Relaxed structures: Fm-3m BaO(100) on Imma MgB7(010)

6 cells of BaO(100) on 2 of MgB7(010), with [011] along [001]; the film is strained by +3.7% and +1.8% in the plane and −1.5% along its normal. The learned potential PET-MAD placed the film on the substrate, for up to three pairs of terminations. DFT then relaxed up to 6 Å on each side of the interface, with the rest of the substrate held and the rest of the film rigid, and the same atoms of each slab alone.

The interface (224 B, 42 Ba, 32 Mg and 42 O atoms), relaxed in r2SCAN+rVV10:
340
Lattice="0 8.0925 0 -11.909 0 0 0 0 53.76" pbc="T T F"
Mg -7.411 1.989 7.457
Mg -1.456 1.989 7.457
Mg -5.974 5.217 7.928
Mg -0.02 5.217 7.928
B -8.909 4.261 8.441
B -2.955 4.261 8.441
B -5.965 7.854 8.37
B -0.011 7.854 8.37
B -11.88 3.065 8.683
B -5.925 3.065 8.683
B -8.952 0.984 8.828
B -2.997 0.984 8.828
B -11.883 1.389 9.129
B -5.928 1.389 9.129
B -8.94 2.672 9.131
B -2.985 2.672 9.131
B -7.411 0.346 9.225
B -1.456 0.346 9.225
B -10.451 0.353 9.221
B -4.497 0.353 9.221
B -10.388 3.699 9.226
B -4.434 3.699 9.226
B -7.455 3.698 9.256
B -1.501 3.698 9.256
B -9.858 5.392 9.419
B -7.998 5.39 9.429
B -3.904 5.392 9.419
B -2.043 5.39 9.429
B -10.96 6.776 9.443
B -6.895 6.773 9.45
B -5.006 6.776 9.443
B -0.94 6.773 9.45
B -10.977 1.325 10.714
B -6.882 1.327 10.725
B -5.022 1.325 10.714
B -0.928 1.327 10.725
B -9.859 2.719 10.726
B -7.999 2.719 10.744
B -3.904 2.719 10.726
B -2.045 2.719 10.744
B -10.394 4.409 10.888
B -7.463 4.406 10.904
B -4.439 4.409 10.888
B -1.508 4.406 10.904
B -8.93 5.47 10.941
B -2.976 5.47 10.941
B -10.438 7.732 10.89
B -7.427 7.734 10.895
B -4.483 7.732 10.89
B -1.473 7.734 10.895
B -5.954 6.676 10.955
B 0.001 6.676 10.955
B -11.907 4.97 11.575
B -5.953 4.97 11.575
B -8.931 7.168 11.579
B -2.977 7.168 11.579
B -11.908 0.204 11.791
B -5.953 0.204 11.791
B -8.932 3.841 11.792
B -2.978 3.841 11.792
Mg -8.932 1.097 12.657
Mg -2.977 1.097 12.657
Mg -5.955 2.95 12.657
Mg 0 2.95 12.657
Mg -10.42 6.069 12.657
Mg -7.443 6.069 12.657
Mg -4.466 6.069 12.657
Mg -1.489 6.069 12.657
B -5.955 0.198 13.528
B 0 0.198 13.528
B -8.932 3.848 13.528
B -2.977 3.848 13.528
B -5.955 4.98 13.785
B 0 4.98 13.785
B -8.932 7.159 13.785
B -2.977 7.159 13.785
B -10.403 4.408 14.447
B -7.461 4.408 14.447
B -4.448 4.408 14.447
B -1.506 4.408 14.447
B -8.932 5.473 14.4
B -2.977 5.473 14.4
B -5.955 6.666 14.4
B 0 6.666 14.4
B -10.438 7.731 14.447
B -7.426 7.731 14.447
B -4.483 7.731 14.447
B -1.471 7.731 14.447
B -10.982 1.322 14.595
B -6.881 1.322 14.595
B -5.027 1.322 14.595
B -0.927 1.322 14.595
B -9.859 2.724 14.595
B -8.005 2.724 14.595
B -3.904 2.724 14.595
B -2.05 2.724 14.595
B -9.859 5.368 15.928
B -8.005 5.368 15.928
B -3.904 5.368 15.928
B -2.05 5.368 15.928
B -10.982 6.771 15.928
B -6.881 6.771 15.928
B -5.027 6.771 15.928
B -0.927 6.771 15.928
B -10.438 0.361 16.076
B -7.426 0.361 16.076
B -4.483 0.361 16.076
B -1.471 0.361 16.076
B -5.955 1.427 16.122
B 0 1.427 16.122
B -8.932 2.619 16.122
B -2.977 2.619 16.122
B -10.403 3.685 16.076
B -7.461 3.685 16.076
B -4.448 3.685 16.076
B -1.506 3.685 16.076
B -8.932 0.934 16.738
B -2.977 0.934 16.738
B -5.955 3.113 16.738
B 0 3.113 16.738
B -8.932 4.244 16.994
B -2.977 4.244 16.994
B -5.955 7.894 16.994
B 0 7.894 16.994
Mg -10.42 2.023 17.865
Mg -7.443 2.023 17.865
Mg -4.466 2.023 17.865
Mg -1.489 2.023 17.865
Mg -5.955 5.143 17.865
Mg 0 5.143 17.865
Mg -8.932 6.996 17.865
Mg -2.977 6.996 17.865
B -8.932 4.244 18.736
B -2.977 4.244 18.736
B -5.955 7.894 18.736
B 0 7.894 18.736
B -8.932 0.934 18.993
B -2.977 0.934 18.993
B -5.955 3.113 18.993
B 0 3.113 18.993
B -5.955 1.427 19.608
B 0 1.427 19.608
B -8.932 2.619 19.608
B -2.977 2.619 19.608
B -10.438 0.361 19.655
B -7.426 0.361 19.655
B -4.484 0.361 19.655
B -1.471 0.361 19.655
B -10.403 3.685 19.655
B -7.461 3.685 19.655
B -4.448 3.685 19.655
B -1.506 3.685 19.655
B -9.859 5.368 19.803
B -8.005 5.368 19.803
B -3.904 5.368 19.803
B -2.05 5.368 19.803
B -10.982 6.771 19.803
B -6.881 6.771 19.803
B -5.027 6.771 19.803
B -0.927 6.771 19.803
B -10.982 1.322 21.136
B -6.881 1.322 21.136
B -5.027 1.322 21.136
B -0.927 1.322 21.136
B -9.859 2.724 21.136
B -8.005 2.724 21.136
B -3.904 2.724 21.136
B -2.05 2.724 21.136
B -10.403 4.408 21.284
B -7.461 4.408 21.284
B -4.448 4.408 21.284
B -1.506 4.408 21.284
B -8.932 5.473 21.33
B -2.977 5.473 21.33
B -5.955 6.666 21.33
B 0 6.666 21.33
B -10.438 7.731 21.284
B -7.426 7.731 21.284
B -4.483 7.731 21.284
B -1.471 7.731 21.284
B -5.955 4.98 21.946
B 0 4.98 21.946
B -8.932 7.159 21.946
B -2.977 7.159 21.946
B -5.955 0.198 22.202
B 0 0.198 22.202
B -8.932 3.848 22.202
B -2.977 3.848 22.202
Mg -8.932 1.097 23.073
Mg -2.977 1.097 23.073
Mg -5.955 2.95 23.073
Mg 0 2.95 23.073
Mg -10.42 6.069 23.073
Mg -7.443 6.069 23.073
Mg -4.466 6.069 23.073
Mg -1.489 6.069 23.073
B -8.922 3.823 23.945
B -2.984 3.815 23.947
B -5.952 0.219 24.018
B -0.006 0.22 23.951
B -0.001 4.966 24.143
B -5.954 4.973 24.207
B -8.93 7.16 24.186
B -2.978 7.159 24.196
B -10.403 4.397 24.818
B -1.5 4.393 24.829
B -2.976 5.446 24.778
B -8.928 5.454 24.79
B -5.953 6.652 24.837
B -0.004 6.667 24.763
B -10.444 7.724 24.831
B -7.459 4.398 24.884
B -4.45 4.397 24.862
B -7.442 7.727 24.899
B -4.466 7.728 24.891
B -1.474 7.723 24.863
B -10.981 1.313 25.044
B -9.863 2.704 25.013
B -2.037 2.706 25.036
B -6.879 1.325 25.083
B -5.024 1.327 25.085
B -0.924 1.315 25.069
B -7.988 2.714 25.054
B -3.915 2.713 25.058
B -10.995 6.731 26.24
B -2.018 5.339 26.26
B -9.875 5.359 26.268
B -8.036 5.363 26.335
B -3.881 5.356 26.298
B -0.912 6.729 26.272
B -10.392 3.688 26.443
B -6.925 6.711 26.36
B -4.99 6.72 26.351
B -10.448 0.324 26.481
B -1.433 0.324 26.549
B -4.417 3.697 26.528
B -1.512 3.671 26.478
B -7.454 0.341 26.573
B -4.485 0.337 26.584
B -8.912 2.613 26.562
B -2.947 2.644 26.57
B -7.494 3.691 26.558
B -11.899 1.31 26.675
B -5.964 1.381 26.687
B -0.004 2.995 26.829
B -2.956 0.986 27.023
B -5.957 3.051 26.973
B -8.956 0.925 27.089
B -5.97 7.855 27.191
B -9.012 4.267 27.397
B -2.94 4.304 27.388
B -11.881 7.747 27.401
Mg -2.673 6.872 27.899
Mg -9.832 6.88 28.23
Mg -10.167 2.403 28.377
Mg -3.782 2.687 28.708
Ba -0.623 4.59 29.416
O -2.408 6.766 29.846
Ba -7.705 0.667 29.914
O -5.458 2.717 29.882
Ba -7.775 4.76 29.989
Ba -0.592 0.74 30.084
O -9.395 6.782 30.101
O -10.697 2.604 30.174
O -2.442 2.578 30.203
Ba -4.298 0.465 30.436
Ba -4.284 4.989 30.369
O -6.14 6.757 30.401
Ba -10.191 6.721 32.585
O -8.042 0.817 32.747
Ba -10.131 2.718 32.67
O -0.234 0.521 32.8
Ba -2.127 2.786 32.799
O -8.109 4.592 32.772
O -0.28 4.802 32.797
O -4.225 0.596 32.912
Ba -6.146 2.717 32.869
O -4.092 4.685 32.91
Ba -2.132 6.717 32.901
Ba -6.386 6.779 32.951
Ba -8.145 0.68 35.52
Ba -4.175 0.68 35.52
Ba -0.205 0.68 35.52
O -10.13 2.703 35.52
O -6.16 2.703 35.52
O -2.19 2.703 35.52
Ba -8.145 4.726 35.52
Ba -4.175 4.726 35.52
Ba -0.205 4.726 35.52
O -10.13 6.749 35.52
O -6.16 6.749 35.52
O -2.19 6.749 35.52
O -8.145 0.68 38.237
O -4.175 0.68 38.237
O -0.205 0.68 38.237
Ba -10.13 2.703 38.237
Ba -6.16 2.703 38.237
Ba -2.19 2.703 38.237
O -8.145 4.726 38.237
O -4.175 4.726 38.237
O -0.205 4.726 38.237
Ba -10.13 6.749 38.237
Ba -6.16 6.749 38.237
Ba -2.19 6.749 38.237
Ba -8.145 0.68 40.954
Ba -4.175 0.68 40.954
Ba -0.205 0.68 40.954
O -10.13 2.703 40.954
O -6.16 2.703 40.954
O -2.19 2.703 40.954
Ba -8.145 4.726 40.954
Ba -4.175 4.726 40.954
Ba -0.205 4.726 40.954
O -10.13 6.749 40.954
O -6.16 6.749 40.954
O -2.19 6.749 40.954
O -8.159 0.681 43.745
O -4.189 0.681 43.745
O -0.219 0.681 43.745
Ba -10.124 2.707 43.689
Ba -6.155 2.707 43.689
Ba -2.185 2.707 43.689
O -8.159 4.727 43.745
O -4.189 4.727 43.745
O -0.219 4.727 43.745
Ba -10.124 6.754 43.689
Ba -6.155 6.754 43.689
Ba -2.185 6.754 43.689
O -10.139 2.69 46.241
O -6.169 2.69 46.241
O -2.2 2.69 46.241
O -10.139 6.737 46.241
O -6.169 6.737 46.241
O -2.2 6.737 46.241
Ba -8.147 0.679 46.357
Ba -4.177 0.679 46.357
Ba -0.207 0.679 46.357
Ba -8.147 4.725 46.357
Ba -4.177 4.725 46.357
Ba -0.207 4.725 46.357

The strained slab of Fm-3m BaO(100) alone (42 Ba and 42 O atoms), relaxed in r2SCAN+rVV10:
84
Lattice="0 8.0925 0 -11.909 0 0 0 0 30.24" pbc="T T F"
Ba -8.154 0.743 7.016
Ba -4.185 0.741 7.016
Ba -0.216 0.741 7.015
Ba -8.145 4.789 7.016
Ba -4.174 4.787 7.018
Ba -0.204 4.788 7.015
O -10.137 2.537 7.134
O -6.167 2.536 7.134
O -2.197 2.534 7.134
O -10.133 6.581 7.134
O -6.161 6.582 7.134
O -2.19 6.583 7.134
O -8.15 0.699 9.616
O -4.181 0.697 9.617
O -0.211 0.698 9.617
O -8.148 4.744 9.617
O -4.178 4.744 9.616
O -0.209 4.744 9.617
Ba -10.133 2.747 9.681
Ba -6.164 2.748 9.681
Ba -2.193 2.747 9.68
Ba -10.134 6.795 9.681
Ba -6.163 6.796 9.68
Ba -2.193 6.793 9.681
Ba -8.147 0.7 12.408
Ba -4.177 0.7 12.408
Ba -0.208 0.7 12.408
O -10.132 2.723 12.408
O -6.162 2.723 12.408
O -2.192 2.723 12.408
Ba -8.147 4.746 12.408
Ba -4.177 4.746 12.408
Ba -0.208 4.746 12.408
O -10.132 6.769 12.408
O -6.162 6.769 12.408
O -2.192 6.769 12.408
O -8.147 0.7 15.125
O -4.177 0.7 15.125
O -0.208 0.7 15.125
Ba -10.132 2.723 15.125
Ba -6.162 2.723 15.125
Ba -2.192 2.723 15.125
O -8.147 4.746 15.125
O -4.177 4.746 15.125
O -0.208 4.746 15.125
Ba -10.132 6.769 15.125
Ba -6.162 6.769 15.125
Ba -2.192 6.769 15.125
Ba -8.147 0.7 17.842
Ba -4.177 0.7 17.842
Ba -0.208 0.7 17.842
O -10.132 2.723 17.842
O -6.162 2.723 17.842
O -2.192 2.723 17.842
Ba -8.147 4.746 17.842
Ba -4.177 4.746 17.842
Ba -0.208 4.746 17.842
O -10.132 6.769 17.842
O -6.162 6.769 17.842
O -2.192 6.769 17.842
O -8.161 0.701 20.634
O -4.191 0.701 20.634
O -0.222 0.701 20.634
Ba -10.127 2.727 20.577
Ba -6.157 2.727 20.577
Ba -2.187 2.727 20.577
O -8.161 4.747 20.634
O -4.191 4.747 20.634
O -0.222 4.747 20.634
Ba -10.127 6.774 20.577
Ba -6.157 6.774 20.577
Ba -2.187 6.774 20.577
O -10.141 2.71 23.13
O -6.171 2.71 23.13
O -2.202 2.71 23.13
O -10.141 6.756 23.13
O -6.171 6.756 23.13
O -2.202 6.756 23.13
Ba -8.149 0.699 23.245
Ba -4.179 0.699 23.245
Ba -0.21 0.699 23.245
Ba -8.149 4.745 23.245
Ba -4.179 4.745 23.245
Ba -0.21 4.745 23.245
